Relaxed structures: I-42m Cu2CdSnTe4(101) on I41/a NbO2(100)

2 cells of Cu2CdSnTe4(101) on 1 of NbO2(100), with [010] along [001]; the film is strained by −1.0% and −3.7% in the plane and +2.8% along its normal. The learned potential PET-MAD placed the film on the substrate, for up to three pairs of terminations. DFT then relaxed up to 6 Å on each side of the interface, with the rest of the substrate held and the rest of the film rigid, and the same atoms of each slab alone.

The interface (8 Cd, 16 Cu, 64 Nb, 128 O, 8 Sn and 32 Te atoms), relaxed in r2SCAN+rVV10:
256
Lattice="5.9858 0 0 0 13.6852 0 0 0 64" pbc="T T F"
O 2.247 1.688 7.277
O 5.225 1.68 7.252
O 2.239 8.528 7.277
O 5.245 8.522 7.251
O 3.689 6.521 8.321
O 0.797 13.363 8.317
Nb 0.73 1.835 8.409
O 3.688 3.659 8.367
O 0.794 6.401 8.416
Nb 3.754 8.677 8.411
O 0.803 10.501 8.365
O 3.689 13.244 8.419
Nb 3.747 1.511 8.464
O 0.775 3.794 8.461
Nb 0.737 8.352 8.461
O 3.709 10.637 8.458
Nb 5.046 5.095 8.772
Nb 5.429 11.939 8.763
Nb 2.394 5.099 8.941
Nb 2.096 11.942 8.944
O 2.241 1.684 9.88
O 5.243 1.673 9.866
O 2.243 8.525 9.88
O 5.228 8.515 9.865
O 5.508 5.253 10.557
O 4.971 12.094 10.552
O 2.179 5.16 10.755
O 2.309 12 10.758
O 0.789 0.217 11.942
Nb 2.046 1.789 11.916
O 3.749 3.117 11.903
O 3.696 7.058 11.945
Nb 2.44 8.63 11.915
O 0.732 9.96 11.902
O 3.704 0.452 11.973
O 0.727 3.298 11.969
Nb 3.945 5.079 11.967
O 0.78 7.298 11.976
O 3.75 10.142 11.968
Nb 0.543 11.921 11.967
Nb 5.366 1.757 12.138
Nb 5.105 8.603 12.139
Nb 0.636 5.369 12.168
Nb 3.858 12.209 12.163
O 2.236 5.128 13.402
O 2.253 11.971 13.402
O 5.288 5.133 13.559
O 5.187 11.976 13.559
O 2.295 1.71 13.908
O 2.194 8.552 13.908
O 5.229 1.714 14.065
O 5.246 8.557 14.065
Nb 2.424 5.131 15.312
Nb 2.066 11.974 15.312
Nb 3.587 1.562 15.438
Nb 0.927 1.842 15.443
O 3.792 3.596 15.445
O 0.74 3.753 15.44
O 0.733 6.486 15.437
O 3.807 6.674 15.449
Nb 0.902 8.405 15.438
Nb 3.562 8.685 15.443
O 0.698 10.439 15.445
O 3.749 10.595 15.44
O 3.756 13.328 15.437
O 0.683 13.516 15.449
Nb 5.084 5.126 15.592
Nb 5.391 11.969 15.592
O 5.222 1.717 16.797
O 5.253 8.56 16.797
O 2.31 1.705 16.986
O 2.179 8.548 16.986
O 2.179 5.137 17.323
O 2.31 11.98 17.323
O 5.253 5.126 17.511
O 5.222 11.968 17.511
Nb 5.391 1.716 18.717
Nb 5.084 8.559 18.717
O 0.683 0.169 18.86
O 3.756 0.357 18.872
O 3.749 3.09 18.869
O 0.698 3.247 18.864
Nb 3.562 5.001 18.866
Nb 0.902 5.28 18.871
O 3.807 7.011 18.86
O 0.733 7.2 18.872
O 0.74 9.933 18.869
O 3.792 10.089 18.864
Nb 0.927 11.843 18.866
Nb 3.587 12.123 18.871
Nb 2.066 1.711 18.997
Nb 2.424 8.554 18.997
O 5.246 5.128 20.244
O 5.229 11.971 20.244
O 2.194 5.133 20.401
O 2.295 11.976 20.401
O 5.187 1.71 20.75
O 5.288 8.552 20.75
O 2.253 1.714 20.907
O 2.236 8.557 20.907
Nb 5.059 5.131 22.155
Nb 5.416 11.974 22.155
Nb 3.895 1.562 22.281
Nb 0.569 1.842 22.286
O 3.69 3.596 22.288
O 0.756 3.753 22.283
O 0.763 6.486 22.28
O 3.676 6.674 22.292
Nb 0.595 8.405 22.281
Nb 3.92 8.685 22.286
O 0.799 10.439 22.288
O 3.733 10.595 22.283
O 3.726 13.328 22.28
O 0.814 13.516 22.292
Nb 2.398 5.126 22.435
Nb 2.091 11.969 22.435
O 2.26 1.717 23.64
O 2.229 8.56 23.64
O 5.172 1.705 23.828
O 5.303 8.548 23.828
O 5.303 5.137 24.166
O 5.172 11.98 24.166
O 2.229 5.126 24.354
O 2.26 11.968 24.354
Nb 2.091 1.716 25.559
Nb 2.398 8.559 25.559
O 0.814 0.169 25.702
O 3.726 0.357 25.714
O 3.733 3.09 25.711
O 0.799 3.247 25.707
Nb 3.92 5.001 25.709
Nb 0.595 5.28 25.713
O 3.676 7.011 25.702
O 0.763 7.2 25.714
O 0.756 9.933 25.711
O 3.69 10.089 25.707
Nb 0.569 11.843 25.709
Nb 3.895 12.123 25.713
Nb 5.416 1.711 25.839
Nb 5.059 8.554 25.839
O 2.236 5.128 27.087
O 2.253 11.971 27.087
O 5.288 5.133 27.244
O 5.187 11.976 27.244
O 2.295 1.71 27.593
O 2.194 8.552 27.593
O 5.229 1.714 27.75
O 5.246 8.557 27.75
Nb 3.573 1.581 29.103
Nb 0.929 1.845 29.085
O 3.774 3.557 29.111
O 0.71 3.754 29.124
Nb 2.375 5.139 29.1
O 0.697 6.513 29.146
O 3.778 6.712 29.105
Nb 0.904 8.428 29.116
Nb 3.569 8.686 29.088
O 0.697 10.403 29.115
O 3.766 10.604 29.12
Nb 2.097 11.983 29.072
O 3.78 13.348 29.129
O 0.682 13.553 29.102
Nb 5.027 5.133 29.228
Nb 5.424 11.978 29.243
O 5.247 1.783 30.495
O 5.209 8.559 30.518
O 2.26 1.655 30.659
O 2.249 8.62 30.684
O 2.463 12.004 31.135
O 1.996 5.14 31.159
O 5.419 5.112 31.189
O 5.041 11.979 31.204
Nb 3.71 5.018 32.147
Nb 0.789 11.858 32.156
O 0.657 0.181 32.333
Nb 5.333 1.742 32.326
O 3.676 7.014 32.304
Nb 5.077 8.563 32.389
O 0.709 9.932 32.542
Nb 2.014 1.723 32.602
O 3.652 3.078 32.552
Nb 2.415 8.587 32.595
O 0.694 3.235 32.698
O 3.771 10.093 32.668
O 3.779 0.445 32.764
Nb 0.711 5.3 32.8
O 0.768 7.28 32.766
Nb 3.728 12.154 32.783
O 5.08 5.221 33.723
O 2.119 12.054 33.72
O 2.332 5.177 33.852
O 5.341 12.032 33.856
Te 4.391 8.015 35.299
Te 1.478 1.147 35.385
Sn 3.416 5.431 35.653
Sn 0.38 12.278 35.67
Te 4.842 3.056 36.008
Te 1.812 9.887 35.958
Cu 0.285 8.242 37.108
Cu 3.327 1.415 37.172
Te 1.598 6.159 37.729
Te 4.583 12.986 37.766
Cd 0.071 3.9 38.403
Cd 3.045 10.712 38.387
Te 1.657 1.691 39.086
Te 4.655 8.524 39.067
Cu 3.084 6.61 39.779
Cu 0.1 13.455 39.792
Te 4.651 4.775 40.674
Te 1.658 11.617 40.674
Sn 3.097 2.557 41.26
Sn 0.104 9.399 41.26
Te 4.646 0.337 41.846
Te 1.653 7.18 41.846
Cu 0.143 5.303 42.697
Cu 3.136 12.146 42.697
Te 1.657 3.413 43.493
Te 4.65 10.255 43.493
Cd 0.098 1.175 44.109
Cd 3.091 8.018 44.109
Te 4.647 5.782 44.734
Te 1.655 12.624 44.734
Cu 3.136 3.886 45.531
Cu 0.143 10.729 45.531
Te 4.651 2.01 46.379
Te 1.658 8.853 46.379
Sn 0.104 6.635 46.965
Sn 3.097 13.478 46.965
Te 1.653 4.416 47.551
Te 4.646 11.258 47.551
Cu 0.143 2.538 48.403
Cu 3.136 9.381 48.403
Te 1.657 0.648 49.198
Te 4.65 7.491 49.198
Cd 3.091 5.253 49.815
Cd 0.098 12.096 49.815
Te 4.647 3.017 50.44
Te 1.655 9.86 50.44
Cu 3.136 1.122 51.236
Cu 0.143 7.964 51.236
Te 1.662 6.095 52.079
Te 4.654 12.938 52.079
Sn 0.153 3.851 52.651
Sn 3.146 10.694 52.651
Te 1.613 1.555 53.281
Te 4.606 8.398 53.281
Cu 2.871 6.638 54.288
Cu 5.864 13.48 54.288
Te 4.558 4.657 54.785
Te 1.565 11.5 54.785
Cd 3.722 1.931 55.11
Cd 0.729 8.773 55.11
Cu 0.617 5.733 55.648
Cu 3.61 12.576 55.648
Te 5.225 0.341 56.726
Te 2.232 7.183 56.726

The strained slab of I-42m Cu2CdSnTe4(101) alone (8 Cd, 16 Cu, 8 Sn and 32 Te atoms), relaxed in r2SCAN+rVV10:
64
Lattice="5.9858 0 0 0 13.6852 0 0 0 34.56" pbc="T T F"
Te 1.324 0.964 6.532
Te 4.316 7.807 6.532
Te 4.886 2.975 7.166
Te 1.89 9.818 7.164
Sn 3.321 5.391 7.33
Sn 0.325 12.233 7.323
Cu 3.204 1.358 8.276
Cu 0.208 8.202 8.275
Te 1.469 6.181 9.231
Te 4.464 13.022 9.23
Cd 5.913 3.85 9.669
Cd 2.918 10.694 9.667
Te 1.642 1.722 10.327
Te 4.634 8.566 10.327
Cu 3.098 6.68 11.149
Cu 0.106 13.523 11.15
Te 4.585 4.763 11.994
Te 1.592 11.606 11.994
Sn 3.032 2.546 12.58
Sn 0.039 9.388 12.58
Te 4.58 0.326 13.166
Te 1.587 7.169 13.166
Cu 0.078 5.292 14.018
Cu 3.071 12.134 14.018
Te 1.592 3.401 14.813
Te 4.585 10.244 14.813
Cd 0.032 1.164 15.43
Cd 3.025 8.006 15.43
Te 4.582 5.77 16.055
Te 1.589 12.613 16.055
Cu 3.071 3.875 16.852
Cu 0.078 10.717 16.852
Te 4.585 1.999 17.7
Te 1.592 8.842 17.7
Sn 0.039 6.624 18.286
Sn 3.032 13.466 18.286
Te 1.587 4.404 18.872
Te 4.58 11.247 18.872
Cu 0.078 2.527 19.724
Cu 3.071 9.37 19.724
Te 1.592 0.637 20.519
Te 4.585 7.479 20.519
Cd 3.025 5.242 21.136
Cd 0.032 12.085 21.136
Te 4.582 3.006 21.76
Te 1.589 9.849 21.76
Cu 3.071 1.11 22.557
Cu 0.078 7.953 22.557
Te 1.596 6.084 23.4
Te 4.589 12.927 23.4
Sn 0.088 3.84 23.972
Sn 3.081 10.682 23.972
Te 1.547 1.544 24.602
Te 4.54 8.386 24.602
Cu 2.805 6.626 25.608
Cu 5.798 13.469 25.608
Te 4.492 4.646 26.106
Te 1.499 11.489 26.106
Cd 3.657 1.919 26.431
Cd 0.664 8.762 26.431
Cu 0.552 5.722 26.969
Cu 3.545 12.565 26.969
Te 5.159 0.33 28.047
Te 2.166 7.172 28.047

The interface (8 Cd, 16 Cu, 64 Nb, 128 O, 8 Sn and 32 Te atoms), relaxed in r2SCAN+rVV10:
256
Lattice="5.9858 0 0 0 13.6852 0 0 0 64" pbc="T T F"
O 5.246 5.159 7.249
O 5.226 12.002 7.249
O 2.233 5.157 7.284
O 2.253 11.996 7.285
O 0.7 0.311 8.308
O 0.696 3.177 8.339
O 3.791 7.154 8.31
O 3.791 10.02 8.34
O 3.783 0.438 8.406
O 3.759 3.042 8.438
Nb 3.761 5 8.408
O 0.705 7.281 8.407
O 0.723 9.885 8.441
Nb 0.722 11.843 8.407
Nb 0.733 5.329 8.468
Nb 3.751 12.172 8.469
Nb 2.052 1.737 8.746
Nb 2.44 8.581 8.742
Nb 5.388 1.738 8.919
Nb 5.089 8.579 8.924
O 5.229 5.137 9.869
O 2.248 5.172 9.884
O 2.238 12.019 9.883
O 5.244 11.978 9.869
O 2.506 1.6 10.541
O 1.983 8.455 10.539
O 5.174 1.679 10.729
O 5.3 8.516 10.733
O 0.76 3.716 11.915
Nb 2.452 5.073 11.929
O 3.723 10.561 11.914
Nb 2.036 11.924 11.93
Nb 0.946 1.758 11.957
O 3.784 3.545 11.959
O 0.725 6.392 11.966
O 3.836 6.625 11.968
Nb 3.54 8.605 11.955
O 0.708 10.391 11.959
O 3.765 13.233 11.967
O 0.636 13.468 11.968
Nb 3.626 1.474 12.144
Nb 5.11 5.058 12.141
Nb 0.864 8.317 12.142
Nb 5.362 11.897 12.141
O 5.222 1.717 13.37
O 5.253 8.56 13.37
O 2.31 1.705 13.558
O 2.179 8.548 13.558
O 2.179 5.137 13.896
O 2.31 11.98 13.896
O 5.253 5.126 14.084
O 5.222 11.968 14.084
Nb 5.391 1.716 15.289
Nb 5.084 8.559 15.289
O 0.683 0.169 15.432
O 3.756 0.357 15.444
O 3.749 3.09 15.441
O 0.698 3.247 15.436
Nb 3.562 5.001 15.438
Nb 0.902 5.28 15.443
O 3.807 7.011 15.432
O 0.733 7.2 15.444
O 0.74 9.933 15.441
O 3.792 10.089 15.436
Nb 0.927 11.843 15.438
Nb 3.587 12.123 15.443
Nb 2.066 1.711 15.569
Nb 2.424 8.554 15.569
O 5.246 5.128 16.817
O 5.229 11.971 16.817
O 2.194 5.133 16.973
O 2.295 11.976 16.973
O 5.187 1.71 17.323
O 5.288 8.552 17.323
O 2.253 1.714 17.479
O 2.236 8.557 17.479
Nb 5.059 5.131 18.727
Nb 5.416 11.974 18.727
Nb 3.895 1.562 18.853
Nb 0.569 1.842 18.858
O 3.69 3.596 18.86
O 0.756 3.753 18.855
O 0.763 6.486 18.852
O 3.676 6.674 18.864
Nb 0.595 8.405 18.853
Nb 3.92 8.685 18.858
O 0.799 10.439 18.86
O 3.733 10.595 18.855
O 3.726 13.328 18.852
O 0.814 13.516 18.864
Nb 2.398 5.126 19.007
Nb 2.091 11.969 19.007
O 2.26 1.717 20.212
O 2.229 8.56 20.212
O 5.172 1.705 20.4
O 5.303 8.548 20.4
O 5.303 5.137 20.738
O 5.172 11.98 20.738
O 2.229 5.126 20.926
O 2.26 11.968 20.926
Nb 2.091 1.716 22.131
Nb 2.398 8.559 22.131
O 0.814 0.169 22.274
O 3.726 0.357 22.286
O 3.733 3.09 22.284
O 0.799 3.247 22.279
Nb 3.92 5.001 22.281
Nb 0.595 5.28 22.286
O 3.676 7.011 22.274
O 0.763 7.2 22.286
O 0.756 9.933 22.284
O 3.69 10.089 22.279
Nb 0.569 11.843 22.281
Nb 3.895 12.123 22.286
Nb 5.416 1.711 22.411
Nb 5.059 8.554 22.411
O 2.236 5.128 23.659
O 2.253 11.971 23.659
O 5.288 5.133 23.816
O 5.187 11.976 23.816
O 2.295 1.71 24.165
O 2.194 8.552 24.165
O 5.229 1.714 24.322
O 5.246 8.557 24.322
Nb 2.424 5.131 25.57
Nb 2.066 11.974 25.57
Nb 3.587 1.562 25.696
Nb 0.927 1.842 25.701
O 3.792 3.596 25.702
O 0.74 3.753 25.698
O 0.733 6.486 25.695
O 3.807 6.674 25.707
Nb 0.902 8.405 25.696
Nb 3.562 8.685 25.701
O 0.698 10.439 25.702
O 3.749 10.595 25.698
O 3.756 13.328 25.695
O 0.683 13.516 25.707
Nb 5.084 5.126 25.85
Nb 5.391 11.969 25.85
O 5.222 1.717 27.055
O 5.253 8.56 27.055
O 2.31 1.705 27.243
O 2.179 8.548 27.243
O 2.179 5.137 27.581
O 2.31 11.98 27.581
O 5.253 5.126 27.769
O 5.222 11.968 27.769
O 0.666 0.134 29.079
O 3.757 0.335 29.13
Nb 5.378 1.708 29.068
O 3.742 3.087 29.11
O 0.674 3.284 29.108
Nb 3.573 5 29.083
Nb 0.901 5.258 29.12
O 3.796 6.981 29.075
O 0.718 7.175 29.148
Nb 5.076 8.553 29.05
O 0.733 9.931 29.111
O 3.793 10.122 29.101
Nb 0.922 11.843 29.076
Nb 3.575 12.105 29.107
Nb 2.043 1.704 29.209
Nb 2.42 8.547 29.232
O 5.2 5.136 30.511
O 5.254 11.904 30.489
O 2.255 5.068 30.68
O 2.246 12.024 30.652
O 5.016 1.705 31.144
O 5.435 8.572 31.127
O 2.431 1.697 31.167
O 2.03 8.565 31.19
Nb 0.726 1.836 32.146
Nb 3.769 8.674 32.149
O 3.668 6.681 32.296
Nb 5.334 11.951 32.322
O 0.666 13.51 32.322
Nb 5.077 5.132 32.383
O 0.711 3.763 32.537
O 3.65 10.613 32.541
Nb 2.418 5.107 32.6
Nb 2.013 11.968 32.605
O 3.772 3.6 32.662
O 0.768 6.414 32.75
O 0.695 10.455 32.685
Nb 3.717 1.54 32.77
Nb 0.717 8.393 32.777
O 3.777 13.247 32.752
O 2.112 1.637 33.71
O 5.09 8.473 33.712
O 5.337 1.658 33.838
O 2.329 8.514 33.848
Te 4.377 5.691 35.289
Te 1.465 12.527 35.38
Sn 0.392 1.405 35.651
Sn 3.365 8.26 35.664
Te 1.799 3.805 35.951
Te 4.818 10.62 36.003
Cu 0.262 5.439 37.103
Cu 3.317 12.272 37.171
Te 4.577 0.704 37.747
Te 1.567 7.524 37.737
Cd 3.028 2.965 38.379
Cd 0.048 9.795 38.401
Te 4.633 5.159 39.062
Te 1.642 11.999 39.081
Cu 0.079 0.234 39.785
Cu 3.067 7.075 39.778
Te 1.639 2.07 40.669
Te 4.632 8.912 40.669
Sn 0.086 4.287 41.255
Sn 3.079 11.13 41.255
Te 1.634 6.507 41.841
Te 4.627 13.35 41.841
Cu 3.117 1.541 42.693
Cu 0.124 8.384 42.693
Te 4.631 3.432 43.488
Te 1.638 10.274 43.488
Cd 3.072 5.669 44.105
Cd 0.079 12.512 44.105
Te 1.636 1.063 44.729
Te 4.629 7.905 44.729
Cu 0.124 2.958 45.526
Cu 3.117 9.801 45.526
Te 1.639 4.834 46.375
Te 4.632 11.676 46.375
Sn 3.079 0.209 46.961
Sn 0.086 7.052 46.961
Te 4.627 2.429 47.547
Te 1.634 9.271 47.547
Cu 3.117 4.306 48.398
Cu 0.124 11.148 48.398
Te 4.631 6.196 49.194
Te 1.638 13.039 49.194
Cd 0.079 1.591 49.81
Cd 3.072 8.434 49.81
Te 1.636 3.827 50.435
Te 4.629 10.669 50.435
Cu 0.124 5.723 51.232
Cu 3.117 12.565 51.232
Te 4.636 0.749 52.075
Te 1.643 7.591 52.075
Sn 3.127 2.993 52.647
Sn 0.134 9.836 52.647
Te 4.587 5.289 53.277
Te 1.594 12.132 53.277
Cu 5.845 0.206 54.283
Cu 2.852 7.049 54.283
Te 1.546 2.187 54.781
Te 4.539 9.03 54.781
Cd 0.711 4.913 55.106
Cd 3.703 11.756 55.106
Cu 3.591 1.111 55.644
Cu 0.599 7.953 55.644
Te 2.213 6.503 56.722
Te 5.206 13.346 56.722

The interface (8 Cd, 16 Cu, 64 Nb, 128 O, 8 Sn and 32 Te atoms), relaxed in r2SCAN+rVV10:
256
Lattice="5.9858 0 0 0 13.6852 0 0 0 64" pbc="T T F"
O 2.233 5.157 7.494
O 5.246 5.159 7.459
O 2.253 11.996 7.495
O 5.226 12.002 7.458
O 0.7 0.311 8.518
O 0.696 3.177 8.549
O 3.791 7.154 8.519
O 3.791 10.02 8.55
O 3.783 0.438 8.616
O 3.759 3.042 8.648
Nb 3.761 5 8.618
O 0.705 7.281 8.616
Nb 0.722 11.843 8.617
Nb 0.733 5.329 8.677
O 0.723 9.885 8.65
Nb 3.751 12.172 8.679
Nb 2.052 1.737 8.956
Nb 2.44 8.581 8.951
Nb 5.388 1.738 9.128
Nb 5.089 8.579 9.134
O 5.229 5.137 10.078
O 2.248 5.172 10.093
O 2.238 12.019 10.093
O 5.244 11.978 10.078
O 1.983 8.455 10.748
O 2.506 1.6 10.751
O 5.174 1.679 10.938
O 5.3 8.516 10.943
O 0.76 3.716 12.125
Nb 2.452 5.073 12.139
O 3.723 10.561 12.123
Nb 2.036 11.924 12.139
Nb 0.946 1.758 12.167
O 3.784 3.545 12.168
O 0.725 6.392 12.176
O 3.836 6.625 12.178
Nb 3.54 8.605 12.164
O 0.708 10.391 12.169
O 3.765 13.233 12.177
O 0.636 13.468 12.178
Nb 3.626 1.474 12.353
Nb 5.11 5.058 12.351
Nb 0.864 8.317 12.351
Nb 5.362 11.897 12.351
O 5.222 1.717 13.579
O 5.253 8.56 13.579
O 2.31 1.705 13.767
O 2.179 8.548 13.767
O 2.179 5.137 14.105
O 2.31 11.98 14.105
O 5.253 5.126 14.293
O 5.222 11.968 14.293
Nb 5.391 1.716 15.498
Nb 5.084 8.559 15.498
O 0.683 0.169 15.641
O 0.698 3.247 15.646
Nb 3.562 5.001 15.648
O 3.807 7.011 15.641
O 3.792 10.089 15.646
Nb 0.927 11.843 15.648
O 3.756 0.357 15.653
O 3.749 3.09 15.65
Nb 0.902 5.28 15.652
O 0.733 7.2 15.653
O 0.74 9.933 15.65
Nb 3.587 12.123 15.652
Nb 2.066 1.711 15.778
Nb 2.424 8.554 15.778
O 5.246 5.128 17.026
O 5.229 11.971 17.026
O 2.194 5.133 17.183
O 2.295 11.976 17.183
O 5.187 1.71 17.532
O 5.288 8.552 17.532
O 2.253 1.714 17.689
O 2.236 8.557 17.689
Nb 5.059 5.131 18.937
Nb 5.416 11.974 18.937
Nb 3.895 1.562 19.062
Nb 0.569 1.842 19.067
O 3.69 3.596 19.069
O 0.756 3.753 19.064
O 0.763 6.486 19.062
O 3.676 6.674 19.074
Nb 0.595 8.405 19.062
Nb 3.92 8.685 19.067
O 0.799 10.439 19.069
O 3.733 10.595 19.064
O 3.726 13.328 19.062
O 0.814 13.516 19.074
Nb 2.398 5.126 19.217
Nb 2.091 11.969 19.217
O 2.26 1.717 20.422
O 2.229 8.56 20.422
O 5.172 1.705 20.61
O 5.303 8.548 20.61
O 5.303 5.137 20.948
O 5.172 11.98 20.948
O 2.229 5.126 21.136
O 2.26 11.968 21.136
Nb 2.091 1.716 22.341
Nb 2.398 8.559 22.341
O 0.814 0.169 22.484
O 3.726 0.357 22.496
O 3.733 3.09 22.493
O 0.799 3.247 22.488
Nb 3.92 5.001 22.49
Nb 0.595 5.28 22.495
O 3.676 7.011 22.484
O 0.763 7.2 22.496
O 0.756 9.933 22.493
O 3.69 10.089 22.488
Nb 0.569 11.843 22.49
Nb 3.895 12.123 22.495
Nb 5.416 1.711 22.621
Nb 5.059 8.554 22.621
O 2.236 5.128 23.869
O 2.253 11.971 23.869
O 5.288 5.133 24.026
O 5.187 11.976 24.026
O 2.295 1.71 24.375
O 2.194 8.552 24.375
O 5.229 1.714 24.532
O 5.246 8.557 24.532
Nb 2.424 5.131 25.779
Nb 2.066 11.974 25.779
Nb 3.587 1.562 25.905
Nb 0.927 1.842 25.91
O 3.792 3.596 25.912
O 0.74 3.753 25.907
O 0.733 6.486 25.904
O 3.807 6.674 25.916
Nb 0.902 8.405 25.905
Nb 3.562 8.685 25.91
O 0.698 10.439 25.912
O 3.749 10.595 25.907
O 3.756 13.328 25.904
O 0.683 13.516 25.916
Nb 5.084 5.126 26.059
Nb 5.391 11.969 26.059
O 5.222 1.717 27.265
O 5.253 8.56 27.265
O 2.31 1.705 27.453
O 2.179 8.548 27.453
O 2.179 5.137 27.79
O 2.31 11.98 27.79
O 5.253 5.126 27.978
O 5.222 11.968 27.978
Nb 5.362 1.709 29.233
O 0.667 0.162 29.317
O 3.746 0.347 29.348
O 3.739 3.079 29.344
Nb 3.574 5.003 29.296
Nb 0.906 5.275 29.334
O 3.808 6.994 29.304
O 0.742 7.183 29.345
Nb 5.097 8.554 29.26
O 0.743 9.931 29.34
O 3.824 10.121 29.347
Nb 0.922 11.84 29.291
Nb 3.582 12.108 29.329
Nb 2.043 1.712 29.416
O 0.671 3.258 29.361
Nb 2.448 8.558 29.424
O 5.219 5.123 30.703
O 5.271 11.99 30.712
O 2.257 5.141 30.869
O 2.232 11.981 30.861
O 5.097 1.663 31.345
O 5.404 8.514 31.35
O 2.297 1.68 31.379
O 2.122 8.538 31.383
Nb 3.791 8.689 32.508
Nb 0.642 1.846 32.605
Nb 5.102 5.117 32.579
O 3.782 6.679 32.585
Nb 5.391 11.977 32.567
O 0.787 13.523 32.632
O 3.788 3.568 32.667
O 0.736 10.431 32.697
O 0.793 3.797 32.844
Nb 2.469 5.128 32.818
O 3.734 10.642 32.818
Nb 2.052 11.961 32.819
Nb 3.669 1.571 32.907
Nb 0.757 8.405 32.942
O 0.75 6.419 32.96
O 3.749 13.258 32.971
O 2.353 8.491 34.015
O 5.178 8.623 34.034
O 5.269 1.636 34.053
O 2.15 1.782 34.059
Cu 2.357 7.064 35.378
Cu 5.328 0.255 35.454
Te 3.853 5.095 35.504
Te 0.831 11.961 35.54
Cd 2.206 2.889 36.101
Cd 5.194 9.728 36.083
Te 0.524 7.423 37.037
Te 3.485 0.583 37.081
Cu 5.042 5.484 37.79
Cu 2.044 12.298 37.803
Te 0.64 3.61 38.404
Te 3.642 10.436 38.405
Sn 5.087 1.419 39.16
Sn 2.086 8.257 39.153
Te 3.544 5.979 39.744
Te 0.55 12.819 39.752
Cu 2.048 4.103 40.546
Cu 5.041 10.946 40.546
Te 3.562 2.213 41.342
Te 0.569 9.056 41.342
Cd 4.995 6.818 41.959
Cd 2.002 13.661 41.959
Te 0.566 4.582 42.583
Te 3.559 11.425 42.583
Cu 5.041 2.686 43.38
Cu 2.048 9.529 43.38
Te 0.569 0.811 44.228
Te 3.562 7.653 44.228
Sn 2.009 5.435 44.814
Sn 5.002 12.278 44.814
Te 3.557 3.216 45.4
Te 0.564 10.059 45.4
Cu 2.048 1.339 46.252
Cu 5.041 8.181 46.252
Te 0.569 6.291 47.047
Te 3.562 13.134 47.047
Cd 4.995 4.054 47.664
Cd 2.002 10.896 47.664
Te 0.566 1.818 48.288
Te 3.559 8.66 48.288
Cu 2.048 6.765 49.086
Cu 5.041 13.607 49.086
Te 3.562 4.889 49.934
Te 0.569 11.732 49.934
Sn 2.009 2.671 50.52
Sn 5.002 9.514 50.52
Te 3.557 0.452 51.106
Te 0.564 7.294 51.106
Cu 5.07 5.377 51.957
Cu 2.077 12.22 51.957
Te 0.608 3.471 52.772
Te 3.601 10.314 52.772
Cd 4.887 1.329 53.464
Cd 1.895 8.172 53.464
Te 3.429 5.844 53.877
Te 0.437 12.686 53.877
Cu 2.155 3.817 54.831
Cu 5.148 10.659 54.831
Sn 5.281 6.691 55.774
Sn 2.288 13.534 55.774
Te 3.886 2.263 55.971
Te 0.893 9.105 55.971
Te 0.285 4.262 56.584
Te 3.278 11.104 56.584

The strained slab of I-42m Cu2CdSnTe4(101) alone (8 Cd, 16 Cu, 8 Sn and 32 Te atoms), relaxed in r2SCAN+rVV10:
64
Lattice="5.9858 0 0 0 13.6852 0 0 0 34.56" pbc="T T F"
Te 4.134 4.812 6.51
Te 1.141 11.654 6.509
Cu 2.521 6.235 7.611
Cu 5.513 13.077 7.609
Cd 2.64 3.231 8.123
Cd 5.633 10.074 8.123
Te 3.488 0.493 8.461
Te 0.495 7.336 8.461
Cu 4.785 5.359 8.941
Cu 1.792 12.201 8.941
Te 0.541 3.608 9.964
Te 3.534 10.45 9.964
Sn 5.068 1.301 10.606
Sn 2.075 8.144 10.606
Te 3.59 5.893 11.153
Te 0.597 12.735 11.153
Cu 2.06 4.04 12.008
Cu 5.053 10.883 12.008
Te 3.574 2.15 12.803
Te 0.581 8.993 12.803
Cd 5.008 6.755 13.42
Cd 2.015 13.598 13.42
Te 0.579 4.519 14.044
Te 3.572 11.362 14.044
Cu 5.053 2.624 14.841
Cu 2.06 9.466 14.841
Te 0.582 0.748 15.69
Te 3.575 7.591 15.69
Sn 2.022 5.373 16.276
Sn 5.014 12.215 16.276
Te 3.57 3.153 16.862
Te 0.577 9.996 16.862
Cu 2.06 1.276 17.713
Cu 5.053 8.119 17.713
Te 0.581 6.228 18.509
Te 3.574 13.071 18.509
Cd 5.008 3.991 19.125
Cd 2.015 10.834 19.125
Te 0.579 1.755 19.75
Te 3.572 8.598 19.75
Cu 2.06 6.702 20.547
Cu 5.053 13.545 20.547
Te 3.575 4.826 21.395
Te 0.582 11.669 21.395
Sn 2.022 2.608 21.981
Sn 5.014 9.451 21.981
Te 3.57 0.389 22.567
Te 0.577 7.232 22.567
Cu 5.082 5.314 23.418
Cu 2.09 12.157 23.418
Te 0.621 3.409 24.234
Te 3.614 10.251 24.234
Cd 4.9 1.267 24.925
Cd 1.907 8.109 24.925
Te 3.442 5.781 25.338
Te 0.449 12.624 25.338
Cu 2.167 3.754 26.292
Cu 5.16 10.597 26.292
Sn 5.293 6.629 27.236
Sn 2.3 13.471 27.236
Te 3.899 2.2 27.433
Te 0.906 9.043 27.433
Te 0.298 4.199 28.045
Te 3.291 11.041 28.045
